Relaxed surfaces of SrPbLa8Si6O26 (P3)

Miller indices refer to the conventional cell with roughly a = 9.7 Å, c = 7.3 Å. A slab's termination, or an adsorbate's site, needn't be the most stable one. Unless it was free, the lattice is the bulk crystal's, which may come from another functional.

A (21-30) slab (32 La, 104 O, 4 Pb, 24 Si and 4 Sr atoms), relaxed in r2SCAN with the first 66 atoms held:
168
Lattice="7.263 0 0 0 25.713 0 0 0 29.1821" pbc="T T F"
Si 5.423 11.7 12.327
La 5.466 15.029 12.295
La 5.466 21.722 12.262
La 3.562 3.673 12.467
Pb 7.182 3.673 12.467
O 1.83 5.514 12.502
O 3.153 0.902 12.718
O 0.558 0.717 12.757
Si 1.843 20.424 12.847
La 5.466 25.694 12.845
O 4.115 17.196 12.861
O 0.558 21.431 12.944
O 6.715 17.154 13.027
Si 5.423 18.147 13.127
O 3.153 21.372 13.123
O 6.715 12.11 13.237
La 1.799 12.876 13.157
O 4.115 11.946 13.284
O 5.459 7.378 13.499
Sr 0.031 9.183 13.528
La 3.663 9.183 13.528
Si 1.843 1.136 13.677
La 1.799 16.841 13.73
La 1.799 23.546 13.696
O 1.83 2.723 14.044
O 1.83 19.313 14.038
Si 1.843 5.989 14.06
O 5.349 3.454 14.182
O 1.888 7.603 14.209
O 6.715 23.998 14.319
O 4.115 24.121 14.438
O 1.888 10.563 14.555
O 1.888 14.693 14.588
O 5.401 14.693 14.588
O 5.349 18.827 14.601
O 3.153 5.276 14.742
O 0.558 5.402 14.883
O 1.888 0.2 15
O 5.349 21.798 14.981
O 5.459 10.061 15.106
Si 5.423 23.415 15.129
O 5.459 0.928 15.16
La 5.466 12.539 15.444
Si 5.423 2.517 15.509
La 5.466 5.846 15.476
La 3.562 20.203 15.649
Pb 7.182 20.203 15.649
O 1.83 22.043 15.683
O 0.558 17.247 15.938
O 3.153 17.432 15.899
O 4.115 8.013 16.042
Si 1.843 11.241 16.028
La 5.466 16.511 16.026
O 0.558 12.248 16.125
O 6.715 7.971 16.208
La 1.799 3.692 16.338
Si 5.423 8.964 16.308
O 3.153 12.188 16.305
O 6.715 2.927 16.419
O 4.115 2.763 16.465
Sr 0.031 0 16.709
La 3.663 0 16.709
O 5.459 23.907 16.68
La 1.799 7.658 16.911
La 1.799 14.363 16.878
Si 1.843 17.666 16.858
Pb 0.098 14.584 7.7
O 4.889 22.272 8.082
O 6.652 16.575 8.16
O 3.886 17.011 8.456
O 5.437 7.165 8.566
O 5.142 14.519 8.597
O 1.851 2.515 8.725
O 5.491 2.725 8.759
Si 5.188 16.154 8.809
O 5.556 19.557 8.908
Si 5.299 21.117 9.137
La 5.468 5.023 9.159
La 5.479 24.199 9.3
O 1.597 14.545 9.355
O 0.843 9.436 9.535
O 3.428 10.355 9.574
La 3.525 12.855 9.612
O 4.187 0.444 9.656
Si 1.821 3.795 9.666
O 0.589 4.884 9.685
La 5.649 9.014 9.671
O 6.728 0.475 9.789
Si 5.437 1.554 9.825
O 3.125 4.788 9.866
O 6.64 21.794 9.923
Sr 7.218 18.198 10.221
La 1.786 21.986 10.202
La 3.754 18.363 10.322
O 4.057 21.166 10.264
La 1.833 0.748 10.376
Si 1.983 10.229 10.398
O 5.419 16.557 10.409
La 1.799 6.982 10.564
Si 1.752 15.196 10.849
O 1.754 11.792 10.851
O 1.887 16.819 10.907
O 5.307 12.672 11.032
O 1.771 2.968 11.14
O 1.809 23.836 11.196
O 6.806 7.434 11.276
O 4.137 7.559 11.26
O 1.802 19.789 11.331
O 5.342 2.159 11.363
O 3.113 14.455 11.443
O 5.264 23.843 11.467
O 5.342 5.252 11.764
O 2.052 9.3 11.765
O 0.596 14.755 11.901
O 5.504 19.242 11.918
Si 5.436 6.863 11.959
O 5.49 10.107 11.987
O 1.869 10.099 17.185
O 1.781 19.257 17.21
Si 1.854 22.552 17.224
O 5.225 19.777 17.372
O 1.901 24.157 17.421
O 6.723 14.881 17.552
O 4.148 15.082 17.612
O 2 5.527 17.715
O 1.89 1.455 17.846
O 5.364 9.576 17.809
O 3.168 21.827 17.885
O 0.494 21.975 17.924
O 5.458 0.734 18.022
O 5.472 5.566 17.967
O 5.291 12.662 18.046
O 1.9 16.737 18.2
Si 5.402 14.227 18.313
La 5.497 22.497 18.67
La 5.434 2.993 18.768
La 3.508 11.047 18.758
La 5.504 7.493 18.934
O 1.636 12.901 18.936
O 5.901 17.669 18.929
Si 5.33 19.222 18.923
O 3.189 8.225 18.997
O 0.625 7.621 19.259
O 4.162 24.618 19.344
Si 1.832 2.146 19.351
O 0.543 3.217 19.375
O 6.7 24.566 19.433
O 3.087 3.242 19.483
La 1.653 20.476 19.519
Si 5.451 25.653 19.496
O 3.826 19.052 19.606
La 3.82 16.538 19.653
O 6.287 20.305 19.689
O 5.426 14.812 19.828
Sr 0.204 15.93 19.804
La 1.787 5.232 19.882
La 1.818 24.478 20.026
Si 1.931 8.295 20.085
Pb 0.02 11.451 20.105
O 1.719 9.869 20.38
O 1.798 1.007 20.464
O 5.445 1.197 20.455
Si 2.216 13.338 20.483
O 2.359 14.982 20.515
O 3.55 12.46 20.575
O 1.914 22.287 20.593
O 2.263 7.138 21.166
O 0.942 12.925 21.403

A (3-2-11) slab (32 La, 104 O, 4 Pb, 24 Si and 4 Sr atoms), relaxed in r2SCAN with the first 73 atoms held:
168
Lattice="12.1327 0 0 -4.8034 16.8043 0 0 0 28.8576" pbc="T T F"
Sr 3.418 7.282 12.093
Si 5.78 1.399 12.196
O 0.659 2.047 12.305
O 4.894 16.11 12.296
La -0.532 6.208 12.463
La 5.197 13.653 12.538
O 0.088 13.763 12.585
O 2.745 14.053 12.643
O 7.605 15.105 12.603
O 4.266 4.957 12.802
Si 1.516 13.003 12.809
O -0.939 10.909 12.851
O 4.351 1.604 12.975
La 8.749 3.442 12.987
Si -3.669 13.752 12.956
La -1.138 15.875 12.957
La 2.475 3.24 13.114
O 6.866 5.08 13.12
La 7.549 7.604 13.144
Si -2.03 9.74 13.157
O 6.941 1.754 13.281
Si 4.891 10.464 13.307
O 7.366 12.594 13.287
O -1.182 8.383 13.508
O 3.681 9.395 13.462
O 6.32 9.707 13.545
La 1.244 9.801 13.55
La 11.754 0.467 13.648
O 10.547 4.647 13.809
O 1.532 7.355 13.779
Si 5.433 5.284 13.889
Pb 3.03 16.163 13.99
O 1.528 12.234 14.244
O -2.64 13.994 14.186
O 5.385 6.859 14.315
O 9.764 1.646 14.512
O -2.875 10.092 14.508
O 4.825 11.632 14.457
O 2.039 0.075 14.565
O 1.464 4.856 14.683
O 4.742 14.515 14.826
O 0.502 16.275 14.788
Sr -0.93 12.318 15.007
Si 1.432 6.434 15.109
O 5.349 4.341 15.21
O 8.444 7.083 15.219
La 7.253 11.243 15.376
La 5.653 1.884 15.452
O 0.544 1.994 15.499
O 8.061 3.336 15.517
O 3.2 2.284 15.557
Si 1.971 1.234 15.723
O -0.081 9.993 15.716
O 6.845 15.945 15.765
Si 8.919 1.983 15.87
La -0.682 4.106 15.87
O 0.003 6.64 15.889
La 4.401 8.478 15.901
La -1.873 8.276 16.028
O 2.518 10.115 16.034
La 3.201 12.64 16.058
Si 5.755 14.776 16.07
O 7.822 0.825 16.201
O 2.593 6.79 16.195
Si 0.543 15.5 16.221
O 6.603 13.418 16.422
O -0.666 14.431 16.376
O 1.972 14.743 16.459
La -3.104 14.836 16.464
La 7.406 5.503 16.562
O 6.199 9.682 16.723
O -2.816 12.391 16.693
Si 1.085 10.32 16.803
La 3.406 7.401 8.17
O 6.29 14.304 8.45
O 1.732 8.805 8.713
O 5.564 6.686 8.816
O 5.298 11.645 8.89
O 9.337 6.275 8.995
O 1.648 3.131 9.14
Si 5.518 13.199 9.311
O 2.836 5.679 9.414
O 0.425 13.817 9.563
O 7.223 8.768 9.736
La 9.669 8.363 9.793
O 4.46 8.757 9.774
O -0.421 10.067 9.766
La 3.683 1.405 9.885
Si 5.888 7.893 9.882
Si 0.691 8.878 10.011
La 3.349 10.953 10.042
O 4.047 13.504 10.042
O 3.66 16.706 9.988
Si 2.236 4.326 10.082
La -4.283 15.178 10.117
O 11.207 0.171 10.283
O -0.215 7.562 10.329
La -0.406 2.646 10.446
Si 9.226 5.444 10.362
La 2.163 14.987 10.362
O 7.959 4.466 10.559
O 6.546 13.236 10.649
O 3.515 3.532 10.745
La -0.715 12.339 10.731
O -2.21 16.612 10.698
O 5.783 2.273 10.821
O 10.546 4.595 10.804
La 5.737 4.739 10.753
Si 9.676 0.271 10.957
Pb 7.217 10.988 11.117
O 1.752 9.115 11.239
O 1.266 4.696 11.332
O 5.831 7.156 11.346
O 9.723 1.818 11.494
O 9.224 6.652 11.529
O -2.824 13.492 11.548
O 1.653 11.893 11.607
O 0.871 16.636 11.699
O 4.887 11.174 11.831
O 9.104 9.466 11.898
O 2.038 0.467 17.143
O 9.952 2.251 17.099
Pb 3.455 4.23 17.14
O 0.968 11.908 17.167
O 5.653 6.941 17.4
O 4.943 15.243 17.427
O 0.422 16.643 17.375
O 0.994 4.526 17.53
O 9.801 5.13 17.498
O 5.41 2.575 17.655
O -2.646 9.85 17.755
Sr 11.837 0.713 17.953
O 4.32 12.447 17.964
O 8.488 7.213 18.141
O 0.778 9.368 18.107
Si -2.865 11.482 18.065
O 3.607 8.249 18.303
O 7.654 15.201 18.311
La 2.819 16.176 18.279
La 1.431 6.87 18.382
O -1.081 7.34 18.497
La 7.091 8.993 18.614
O 7.737 11.466 18.638
Si 9.776 6.34 18.658
Si 4.668 7.119 18.727
La -0.004 13.607 18.688
La 6.141 13.317 18.864
Si 6.329 2.714 18.998
O 2.325 2.886 18.997
O 7.036 4.218 18.952
O -1.987 14.915 18.978
La 3.445 0.868 19.106
O 7.61 1.693 19.129
Si 0.985 3.847 19.066
O 3.865 5.751 19.083
O -1.631 11.784 19.077
O -0.363 2.93 19.21
La 9.466 3.397 19.254
Pb -0.955 9.538 19.494
O 1.574 14.848 19.504
Si -3.484 15.234 19.662
O 5.694 7.475 19.942
O 1.487 0.022 20.021
O 1.079 5.181 19.957
O 9.584 5.552 20.033
O 5.288 2.61 20.234
O 7.892 14.181 20.579
Sr 5.433 5.009 20.69

A (0001) slab (16 La, 52 O, 2 Pb, 12 Si and 2 Sr atoms), relaxed in r2SCAN with the first 34 atoms held:
84
Lattice="9.7186 0 0 -4.8593 8.4165 0 0 0 30.0643" pbc="T T F"
O 4.545 0.992 13.249
La -1.062 2.055 13.219
O 6.587 3.44 13.249
O 3.446 3.984 13.249
La 3.61 6.47 13.219
La -2.549 8.308 13.219
O 0 0 13.307
Si 5.985 0.23 13.263
Si 2.066 3.118 13.263
O 0.748 4.061 13.307
Si 6.526 5.068 13.263
O -1.716 5.738 13.307
O 0.968 7.034 13.307
O 6.79 0.802 14.573
O 2.159 2.135 14.573
O 5.629 5.479 14.573
La 4.859 2.806 14.981
La 0 5.611 15.083
O -0.761 2.944 15.535
O 2.69 6.285 15.535
O -1.929 7.604 15.535
O 0 0 16.821
O 3.902 1.366 16.769
O 6.585 2.696 16.769
Si -1.654 3.366 16.843
O 4.091 4.354 16.769
Si 2.771 5.301 16.843
Si -1.117 8.166 16.843
La 7.403 0.103 16.886
La 1.247 1.954 16.886
O 1.384 4.451 16.878
O -1.697 4.993 16.878
La 5.928 6.36 16.886
O 0.313 7.39 16.878
La 0 5.611 8.111
O -0.54 3.239 8.275
O 2.324 6.329 8.275
O -1.784 7.265 8.275
O 3.654 1.333 9.334
O 6.737 2.498 9.334
O 4.187 4.586 9.334
O 0 0 9.421
Si -1.596 3.312 9.533
Si 2.789 5.378 9.533
Si -1.193 8.142 9.533
La 7.417 0.105 9.724
La 1.242 1.941 9.724
La 5.92 6.371 9.724
O 1.466 4.443 9.769
O -1.744 4.925 9.769
O 0.278 7.465 9.769
O -0.821 2.646 10.819
Pb 4.859 2.806 10.815
O 2.978 6.382 10.819
O -2.157 7.805 10.819
Sr 0 5.611 11.551
O 6.946 0.602 11.984
O 1.907 2.1 11.984
O 5.724 5.715 11.984
O -0.841 2.753 18.115
O 2.896 6.312 18.115
O -2.055 7.768 18.115
Pb 4.859 2.806 18.501
Sr 0 5.611 19.033
O 6.985 0.659 19.223
O 1.937 2.038 19.223
O 5.655 5.72 19.223
O 4.569 0.878 20.363
La -1.07 2.049 20.408
O 6.673 3.518 20.363
O 3.336 4.021 20.363
La 3.62 6.465 20.408
La -2.55 8.319 20.408
Si 6.069 0.25 20.534
Si 2.041 3.035 20.534
Si 6.467 5.131 20.534
O 0 0 20.669
O 0.624 3.778 20.674
O -1.899 5.987 20.674
O 1.275 7.068 20.674
O 6.663 1.143 21.784
O 2.517 2.074 21.784
O 5.397 5.199 21.784
La 4.859 2.806 21.916

A (0001) slab (24 La, 78 O, 3 Pb, 18 Si and 3 Sr atoms), relaxed in r2SCAN with the first 27 atoms held:
126
Lattice="9.7186 0 0 -4.8593 8.4165 0 0 0 37.3273" pbc="T T F"
O 0 0 16.821
Si -1.654 3.366 16.843
Si 2.771 5.301 16.843
Si -1.117 8.166 16.843
La 7.403 0.103 16.886
La 1.247 1.954 16.886
O 1.384 4.451 16.878
O -1.697 4.993 16.878
La 5.928 6.36 16.886
O 0.313 7.39 16.878
O -0.838 2.792 18.135
O 2.861 6.295 18.135
O -2.023 7.747 18.135
Pb 4.859 2.806 18.602
Sr 0 5.611 18.714
O 6.905 0.651 19.241
O 1.971 2.111 19.241
O 5.702 5.654 19.241
Si 5.985 0.23 20.526
O 4.545 0.992 20.512
La -1.062 2.055 20.482
Si 2.066 3.118 20.526
O 6.587 3.44 20.512
O 3.446 3.984 20.512
Si 6.526 5.068 20.526
La 3.61 6.47 20.482
La -2.549 8.308 20.482
La 0 5.611 8.13
O -0.536 3.244 8.29
O 2.318 6.33 8.29
O -1.782 7.258 8.29
O 3.651 1.333 9.323
O 6.739 2.496 9.323
O 4.188 4.588 9.323
O 0 0 9.414
Si -1.596 3.31 9.546
Si 2.791 5.38 9.546
Si -1.195 8.144 9.546
La 7.422 0.102 9.733
La 1.236 1.938 9.733
La 5.92 6.377 9.733
O 1.471 4.444 9.791
O -1.746 4.921 9.791
O 0.275 7.468 9.791
O -0.83 2.629 10.827
Pb 4.859 2.806 10.768
O 2.998 6.384 10.827
O -2.168 7.821 10.827
Sr 0 5.611 11.569
O 6.964 0.588 11.993
O 1.887 2.091 11.993
O 5.727 5.737 11.993
O 4.54 0.97 13.179
La -1.072 2.053 13.249
O 6.608 3.447 13.179
O 3.429 4 13.179
La 3.618 6.462 13.249
La -2.546 8.319 13.249
O 0 0 13.341
Si 5.977 0.228 13.25
Si 2.068 3.126 13.25
O 0.733 4.052 13.323
Si 6.533 5.062 13.25
O -1.717 5.755 13.323
O 0.983 7.025 13.323
O 6.761 0.825 14.563
O 2.193 2.149 14.563
O 5.624 5.443 14.563
La 4.859 2.806 14.902
La 0 5.611 15.117
O -0.751 2.949 15.538
O 2.681 6.291 15.538
O -1.93 7.592 15.538
O 3.902 1.363 16.749
O 6.587 2.698 16.749
O 4.089 4.356 16.749
O 0 0 20.537
O 0.751 4.061 20.572
O -1.717 5.736 20.572
O 0.967 7.036 20.572
O 6.793 0.806 21.833
O 2.161 2.131 21.833
O 5.624 5.48 21.833
La 4.859 2.806 22.206
La 0 5.611 22.418
O -0.773 3.054 22.775
O 2.601 6.22 22.775
O -1.828 7.559 22.775
O 0 0 23.955
O 3.949 1.356 24
O 6.57 2.742 24
O 4.059 4.318 24
La 7.409 0.106 24.148
La 1.246 1.947 24.148
Si -1.654 3.386 24.118
Si 2.754 5.291 24.118
La 5.922 6.364 24.148
Si -1.099 8.156 24.118
O 1.369 4.463 24.293
O -1.678 4.999 24.293
O 0.309 7.371 24.293
O -0.863 2.637 25.332
O 3.006 6.351 25.332
O -2.144 7.845 25.332
Pb 4.859 2.806 25.722
Sr 0 5.611 26.334
O 6.993 0.643 26.481
O 1.92 2.039 26.481
O 5.665 5.734 26.481
O 4.568 0.858 27.605
O 6.691 3.527 27.605
O 3.318 4.031 27.605
La -1.075 2.041 27.664
La 3.629 6.465 27.664
La -2.554 8.327 27.664
Si 6.07 0.242 27.787
Si 2.034 3.039 27.787
Si 6.474 5.136 27.787
O 0 0 27.934
O 0.61 3.767 27.946
O -1.902 6.004 27.946
O 1.291 7.062 27.946
O 6.656 1.148 29.033
O 2.525 2.079 29.033
O 5.397 5.19 29.033
La 4.859 2.806 29.147

A (10-12) slab (32 La, 104 O, 4 Pb, 24 Si and 4 Sr atoms), relaxed in r2SCAN with the first 80 atoms held:
168
Lattice="9.7186 0 0 0 18.3331 0 0 0 30.4238" pbc="T T F"
O 2.045 14.302 12.131
Si 8.064 8.117 12.188
O 2.861 11.317 12.214
O 1.728 17.366 12.193
Si 6.925 17.075 12.333
O 6.585 7.473 12.386
O 0.77 1.43 12.601
O 2.93 3.762 12.643
La 3.798 16.082 12.714
La 1.247 6.837 12.787
O 3.902 6.251 12.913
La 4.859 1.753 13.017
Sr 0 10.919 13.017
O 7.549 2.551 13.165
O 9.404 15.118 13.163
O 0 5.017 13.502
La 7.403 5.138 13.52
O 5.702 11.167 13.483
Si 1.126 14.424 13.477
Si 3.742 4.796 13.621
O 8.88 8.101 13.602
La 7.17 14.096 13.571
O 4.859 14.231 13.61
O 7.018 16.692 13.925
O 5.172 4.097 13.961
Pb 4.859 8.299 14.025
La 0 17.47 14.035
O 0.968 12.961 14.158
La 3.61 12.408 14.3
La 1.068 3.154 14.376
O 1.931 15.468 14.454
O 4.098 17.816 14.489
O 8.003 11.771 14.671
Si 7.631 2.165 14.756
O 3.163 1.896 14.911
O 1.971 7.914 14.887
Si 6.526 11.139 14.895
O 2.837 4.923 14.973
O 8.95 1.267 15.063
O 6.243 1.399 15.125
O 3.446 10.138 15.312
O 0.748 10.232 15.335
Si 3.205 0.389 15.523
O 7.72 3.59 15.548
O 6.905 6.574 15.465
O 6.587 9.638 15.528
Si 2.066 9.348 15.668
O 1.725 18.078 15.72
O 5.629 12.035 15.935
La 8.657 8.355 16.049
O 7.79 14.367 15.977
La 6.106 17.442 16.122
O 8.761 16.856 16.247
Sr 4.859 3.191 16.351
La 0 12.358 16.352
O 4.545 7.39 16.498
O 2.69 13.156 16.5
O 0.843 3.439 16.818
Si 5.985 6.696 16.812
O 4.859 15.623 16.836
O 4.021 0.373 16.936
La 2.311 6.368 16.906
O 0 6.503 16.944
La 2.544 15.743 16.855
Si 8.602 15.402 16.955
O 2.159 8.964 17.26
O 0.313 14.702 17.295
Pb 0 0.571 17.36
La 4.859 9.742 17.369
O 5.827 5.233 17.492
La 8.47 4.68 17.634
La 5.928 13.76 17.711
O 6.79 7.74 17.788
O 8.957 10.089 17.823
O 3.143 4.043 18.005
Si 2.771 12.77 18.091
O 6.83 0.186 18.221
Si 1.667 3.411 18.229
O 8.022 12.502 18.245
O 7.696 15.528 18.308
O 3.476 17.126 8.161
O 4.126 14.397 8.364
O 1.429 5.014 8.57
O 3.486 6.992 8.7
O 0.755 7.507 8.824
Si 3.339 15.731 8.897
O 7.242 3.679 9.023
Si 2.008 6.481 9.046
O 1.858 15.129 9.299
O 7.829 11.322 9.42
La 8.858 5.338 9.511
O 8.537 13.977 9.571
Sr 4.642 0.094 9.719
La 0.153 9.566 9.711
La 6.041 14.373 9.678
O 4.542 4.263 9.764
O 2.442 10.424 9.784
Si 6.046 3.739 10.125
O 0.749 0.695 10.165
La 2.599 12.912 10.178
La 2.278 3.531 10.302
Si 8.569 12.512 10.267
O 4.197 15.966 10.346
O 4.907 12.651 10.483
Pb 0.119 15.869 10.488
La 4.657 6.629 10.646
O 0.341 11.956 10.617
O 0.028 3.732 10.7
O 2.207 6.106 10.694
O 5.932 2.23 10.771
La 8.509 1.808 11.039
O 6.608 4.923 11.148
O 8.914 7.15 11.166
La 6.029 10.833 11.151
O 3.111 1.17 11.265
Si 2.776 9.949 11.317
O 4.147 9.058 11.424
Si 1.617 0.528 11.52
O 8.108 9.6 11.543
O 6.798 15.642 11.566
O 7.696 12.615 11.674
O 1.422 9.123 11.758
O 8.277 17.891 11.963
O 5.596 17.96 12.006
O 4.1 11.871 18.374
O 1.392 12.022 18.49
O 8.26 2.417 18.658
O 2.017 17.215 18.735
O 1.661 1.936 18.902
O 5.544 2.43 18.947
Si 8.164 11.022 18.932
O 2.894 14.197 18.875
Si 6.924 1.565 19.101
O 0.79 4.365 19.242
La 3.705 0.61 19.303
O 3.05 6.462 19.306
O 6.665 10.4 19.281
O 3.827 9.108 19.431
La 1.26 9.7 19.419
O 7.506 5.395 19.724
La 5.037 4.819 19.754
O 9.627 7.841 19.767
Sr 9.677 13.866 19.805
O 9.403 17.834 19.899
O 4.834 17.113 20.024
O 5.547 13.733 20.109
Si 3.65 7.704 20.231
La 7.36 7.939 20.159
O 9.122 11.007 20.232
La 7.177 16.92 20.247
Si 1.195 17.285 20.183
O 7.278 1.094 20.627
La 9.579 1.939 20.674
O 5.121 7.15 20.669
Pb 5.169 11.465 20.806
La 3.699 15.382 20.829
La 0.823 6.191 20.882
O 1.283 15.82 20.859
O 1.946 0.161 20.994
O 7.864 14.76 21.087
O 2.424 7.922 21.285
Si 7.695 4.99 21.367
Si 6.482 14.039 21.522
O 8.966 3.984 21.58
O 6.227 4.445 21.695
O 8.245 6.463 21.862
O 6.577 12.558 22.137
O 5.533 15.174 22.2

A (2-1-12) slab (32 La, 104 O, 4 Pb, 24 Si and 4 Sr atoms), relaxed in r2SCAN with the first 70 atoms held:
168
Lattice="12.1327 0 0 0 16.8331 0 0 0 28.2926" pbc="T T F"
Si 4.549 8.186 11.928
O 8.357 9.229 11.919
O 4.703 9.799 11.869
La 10.657 10.474 11.887
La 10.514 6.463 11.994
O 10.4 3.966 12.07
O 10.061 14.137 12.187
Si 4.116 3.348 12.252
O 4.059 4.976 12.277
Si 3.796 13.715 12.49
La 3.574 0.108 12.602
La 6.48 5.611 12.63
O 7.421 13.889 12.618
Pb 0.407 14.028 12.622
Sr 0.474 2.806 12.711
La 6.541 11.222 12.712
O 5.619 2.937 12.764
La 9.475 16.73 12.77
Si 9.267 3.116 12.872
O 8.975 11.84 13.134
Si 8.92 13.467 13.131
O 2.96 2.679 13.171
O 2.683 12.849 13.306
La 2.533 10.364 13.38
La 2.383 6.361 13.492
O 8.317 7.051 13.49
O 4.689 7.615 13.459
Si 8.489 8.667 13.453
O 8.166 4.062 13.603
O 0.114 11.179 13.638
O 4.506 14.698 13.595
O 9.988 9.086 13.946
O 9.969 2.122 13.96
O 1.802 15.841 13.964
O 7.581 0 14.104
O 1.586 8.417 14.199
O 11.343 6.305 14.313
O 7.365 9.444 14.337
O 11.284 16.182 14.358
O 0.986 4.355 14.646
O 4.657 10.548 14.685
O 9.039 14.041 14.655
O 4.464 0.813 14.828
O 0.81 1.383 14.778
La 6.764 2.057 14.796
Si 0.657 16.603 14.837
La 6.621 14.879 14.903
O 6.507 12.382 14.979
O 6.168 5.72 15.095
Si 0.223 11.765 15.161
O 0.167 13.393 15.186
Si 12.036 5.299 15.399
O 3.529 5.472 15.527
Pb 8.648 5.611 15.531
La 11.814 8.525 15.511
La 2.588 14.028 15.539
La 2.648 2.806 15.621
Sr 8.714 11.222 15.62
La 5.583 8.313 15.679
O 1.726 11.354 15.673
Si 5.375 11.532 15.781
O 5.082 3.424 16.043
Si 5.027 5.05 16.04
O 11.2 11.095 16.08
O 10.923 4.432 16.215
La 10.773 1.947 16.289
Si 4.597 0.25 16.362
La 10.623 14.778 16.401
O 4.425 15.467 16.399
O 0.796 16.031 16.368
O 9.443 15.563 8.246
O 7.941 10.322 8.359
O 7.048 6.462 8.631
O 2.969 16.601 8.652
O 0.678 10.318 8.884
O 6.877 16.544 8.957
O 0.116 1.067 9.065
O 8.544 4.122 9.069
O 2.358 12.492 9.113
Si 8.513 16.566 9.08
O 8.875 1.299 9.179
La 2.341 1.838 9.16
O 7.593 13.123 9.23
O 1.791 6.009 9.347
La 1.966 14.857 9.338
Si 7.899 11.527 9.447
Si 7.633 5.311 9.615
La 10.404 2.978 9.73
La 7.573 8.457 9.701
La 10.012 13.925 9.743
O 11.309 5.512 9.843
Pb 4.31 5.655 9.841
Si 1.209 11.532 9.813
Sr 4.292 11.238 9.933
La 1.156 8.321 9.951
O 0.885 3.54 10.174
Si 0.715 5.163 10.232
O 9.362 11.575 10.207
La 6.62 1.897 10.433
O 6.354 4.534 10.379
O 6.671 10.929 10.389
O 0.056 12.514 10.446
O 12.026 15.543 10.412
Si 0.089 0.336 10.516
La 6.376 14.914 10.59
O 8.619 15.858 10.633
O 3.998 2.769 10.702
O 8.326 6.202 10.837
O 5.612 7.426 10.956
O 1.995 10.658 11.004
O 1.604 0.63 11.137
O 11.445 8.446 11.166
O 5.534 0.071 11.428
O 3.043 7.795 11.43
O 3.103 14.731 11.398
O 11.151 1.096 11.451
O 4.857 12.807 11.668
O 8.47 2.125 11.844
O 0.843 5.663 11.805
O 8.166 3.077 16.459
O 0.668 6.297 16.452
O 4.35 12.492 16.622
O 3.636 8.389 16.841
O 9.659 16.796 16.834
O 6.108 0.609 16.864
O 10.17 7.423 16.868
O 6.067 10.524 16.88
O 7.538 7.799 17.162
O 3.498 0.983 17.293
O 7.009 14.479 17.262
O 0.777 2.129 17.492
O 5.168 5.64 17.592
O 0.561 9.389 17.645
O 9.117 12.775 17.628
La 2.781 10.404 17.723
La 2.584 6.568 17.799
Si 9.046 8.157 17.761
O 9.177 9.786 17.821
O 2.434 14.258 17.814
O 2.618 3.991 17.872
Si 8.3 3.233 18.101
O 11.89 13.667 18.107
La 8.065 0.206 18.336
Pb 4.895 14.073 18.293
O 9.585 2.267 18.416
Si 7.99 13.694 18.375
Sr 4.699 2.771 18.527
O 8.534 4.808 18.465
La 10.934 5.605 18.548
La 11.243 11.335 18.508
La 1.653 16.792 18.566
Si 1.445 3.11 18.664
Si 1.239 13.708 18.824
O 7.041 2.581 18.9
La 7.131 10.349 18.995
La 6.873 6.548 19.139
O 0.406 7.139 19.144
O 1.518 12.109 19.051
O 9.048 7.457 19.225
Si 0.685 8.732 19.214
O 6.962 12.703 19.196
O 8.627 14.954 19.167
O 0.366 4.123 19.267
O 2.313 8.827 19.36
O 2.24 2.033 19.605
O 6.167 8.564 19.682
O 1.247 14.933 19.888
O 11.816 9.687 20.015

A (10-11) slab (16 La, 52 O, 2 Pb, 12 Si and 2 Sr atoms), relaxed in r2SCAN with the first 38 atoms held:
84
Lattice="9.7186 0 0 4.8593 11.1171 0 0 0 27.6703" pbc="T T F"
Si 7.631 1.184 11.734
O 4.545 6.691 11.829
O 3.163 0.974 11.962
La 4.859 9.196 11.955
O 7.72 2.781 12.063
O 11.877 8.422 12.084
O 8.95 0.419 12.297
O 6.243 0.564 12.316
Si 5.985 6.123 12.336
O 8.957 9.663 12.284
La 12.029 5.839 12.524
O 9.719 5.978 12.521
Sr 4.859 2.642 12.948
O 6.79 7.412 12.955
Si 8.064 10.837 12.998
O 10.561 3.018 13.319
O 5.827 4.931 13.424
O 6.585 10.281 13.38
La 8.47 4.446 13.726
La 10.966 9.796 13.954
O 13.621 9.274 14.249
O 3.143 3.95 14.271
O 4.021 0.129 14.352
Pb 9.719 0.444 14.696
Si 1.667 3.414 14.674
O 12.649 6.818 14.738
O 9.719 8.274 15.181
La 7.403 8.395 15.163
O 8.305 2.585 15.372
O 5.607 2.681 15.366
O 10.488 4.581 15.397
Si 3.742 8.099 15.361
O 6.83 0.336 15.633
O 7.549 5.82 15.6
O 1.728 2.173 15.728
La 4.859 5.014 15.698
Si 6.925 1.938 15.948
O 5.172 7.534 15.895
O 5.632 9.757 7.926
La 8.95 0.153 8.642
O 4.653 4.483 8.946
O 8.129 10.052 9.052
Pb 4.421 6.729 9.209
Si 6.584 9.741 9.229
O 3.08 2.138 9.314
O 9.296 2.482 9.338
La 7.263 3.561 9.837
Si 3.938 3.378 9.895
O 13.091 9.26 9.898
O 10.385 8.937 9.956
O 7.297 0.993 10.108
O 12.014 6.808 10.07
La 4.758 0.175 10.212
O 6.45 8.389 10.174
O 5.818 10.915 10.175
Si 11.81 8.395 10.444
O 5.267 2.644 10.551
La 1.27 2.13 10.97
O 3.032 3.968 11.138
O 6.973 5.583 11.116
La 8.612 7.629 11.137
La 10.787 6.622 16.549
O 12.473 8.653 16.578
O 6.67 10.236 16.622
La 3.553 0.968 16.763
O 9.289 0.488 17.116
Si 7.638 5.877 17.238
La 9.828 2.944 17.461
O 3.899 3.357 17.535
O 3.283 5.913 17.539
O 7.263 2.151 17.573
O 7.533 7.457 17.581
O 9.03 5.237 17.72
O 6.306 5.09 17.809
Si 5.72 10.839 17.833
La 12.183 10.68 17.854
O 5.258 0.691 18.38
O 1.723 0.976 18.399
Sr 5.206 7.415 18.416
Si 3.14 4.551 18.465
O 11.32 4.218 18.642
O 4.925 9.781 18.77
La 5.633 2.998 19.029
O 4.125 4.615 19.749
